Relaxed structures: Pm-3m SrHg(110) on Pnma Sn2S3(101)

3 cells of SrHg(110) on 1 of Sn2S3(101), with [001] along [010]; the film is strained by −0.3% and −4.9% in the plane and +2.2% along its normal. The learned potential PET-MAD placed the film on the substrate, for up to three pairs of terminations. DFT then relaxed up to 6 Å on each side of the interface, with the rest of the substrate held and the rest of the film rigid, and the same atoms of each slab alone.

The interface (15 Hg, 36 S, 24 Sn and 15 Sr atoms), relaxed in r2SCAN+rVV10:
90
Lattice="3.7552 0 0 0 16.7054 0 0 0 51.2" pbc="T T F"
Sn 0.948 12.474 6.567
S 2.824 10.968 7.519
S 0.938 5.2 8.754
S 0.945 13.754 8.82
Sn 0.939 7.848 9.016
Sn 2.821 12.241 9.768
S 2.815 2.435 10.372
Sn 2.817 4.97 10.487
S 0.941 10.685 10.658
S 2.816 7.528 10.78
S 0.938 16.43 11.924
S 2.818 13.377 12.026
Sn 0.939 2.226 12.159
S 0.938 4.818 12.291
Sn 0.94 11.828 12.98
Sn 2.816 16.039 13.703
S 2.816 2.072 13.92
S 2.816 10.333 13.861
Sn 0.939 7.505 13.989
S 2.816 6.046 15.133
S 0.939 13.153 15.103
Sn 2.816 11.694 16.247
S 0.939 0.421 16.316
S 0.939 8.866 16.375
Sn 0.939 3.16 16.533
Sn 2.816 7.367 17.269
S 2.816 14.38 17.943
Sn 2.816 0.25 18.053
S 0.939 5.837 18.243
S 2.816 2.745 18.34
S 0.939 11.655 19.454
S 2.816 8.562 19.552
Sn 0.939 14.149 19.742
S 0.939 0.019 19.852
Sn 0.939 7.032 20.526
Sn 2.816 11.24 21.262
S 2.816 5.533 21.42
Sn 0.939 2.705 21.548
S 2.816 13.978 21.479
S 2.816 1.246 22.692
S 0.939 8.353 22.662
Sn 2.816 6.894 23.806
S 0.939 4.067 23.934
S 0.939 12.327 23.875
Sn 0.939 15.065 24.092
Sn 2.816 2.547 24.817
S 0.939 0.941 25.598
Sn 2.816 12.257 25.666
S 2.816 14.726 25.895
S 2.816 9.622 26.067
S 2.816 3.634 27.085
S 0.938 12.303 27.53
Sn 0.938 9.816 27.826
Sn 0.939 2.026 27.977
S 0.938 7.299 28.412
S 2.815 10.024 29.959
S 0.936 4.305 30.091
Sn 2.816 7.468 30.223
S 2.815 0.682 30.615
Sn 2.813 3.014 31.219
Sr 0.938 10.882 32.198
Sr 0.937 16.51 32.635
Sr 0.937 5.399 32.966
Hg 2.815 13.591 33.346
Hg 2.815 8.199 33.387
Hg 2.815 2.604 33.955
Hg 2.816 11.144 35.25
Hg 2.815 16.695 35.676
Hg 2.815 5.538 35.87
Sr 0.938 8.38 36
Sr 0.938 13.897 36.007
Sr 0.938 2.759 36.331
Hg 2.815 2.753 38.823
Sr 0.938 5.537 38.823
Hg 2.815 8.322 38.823
Sr 0.938 11.106 38.823
Hg 2.815 13.89 38.823
Sr 0.938 16.674 38.823
Sr 0.936 2.752 41.625
Sr 0.936 8.321 41.625
Sr 0.936 13.889 41.625
Hg 2.816 5.541 41.724
Hg 2.816 11.11 41.724
Hg 2.816 16.678 41.724
Hg 2.808 2.751 44.375
Hg 2.808 8.32 44.375
Hg 2.808 13.888 44.375
Sr 0.935 5.536 44.534
Sr 0.935 11.104 44.534
Sr 0.935 16.673 44.534

The strained slab of Pm-3m SrHg(110) alone (15 Hg and 15 Sr atoms), relaxed in r2SCAN+rVV10:
30
Lattice="3.7552 0 0 0 16.7054 0 0 0 25.6" pbc="T T F"
Sr 0.934 5.462 7.091
Sr 0.934 11.03 7.088
Sr 0.934 16.598 7.09
Hg 2.812 2.677 7.346
Hg 2.812 8.246 7.347
Hg 2.812 13.813 7.346
Hg 2.814 5.464 9.902
Hg 2.814 11.033 9.9
Hg 2.815 16.601 9.903
Sr 0.937 2.68 10.046
Sr 0.936 8.248 10.046
Sr 0.937 13.817 10.045
Hg 2.816 2.679 12.813
Sr 0.938 5.463 12.813
Hg 2.816 8.247 12.813
Sr 0.938 11.031 12.813
Hg 2.816 13.816 12.813
Sr 0.938 16.6 12.813
Sr 0.937 2.678 15.616
Sr 0.937 8.246 15.616
Sr 0.937 13.815 15.616
Hg 2.817 5.467 15.714
Hg 2.817 11.035 15.714
Hg 2.817 16.604 15.714
Hg 2.808 2.677 18.365
Hg 2.808 8.245 18.365
Hg 2.808 13.814 18.365
Sr 0.935 5.461 18.524
Sr 0.935 11.03 18.524
Sr 0.935 16.598 18.524
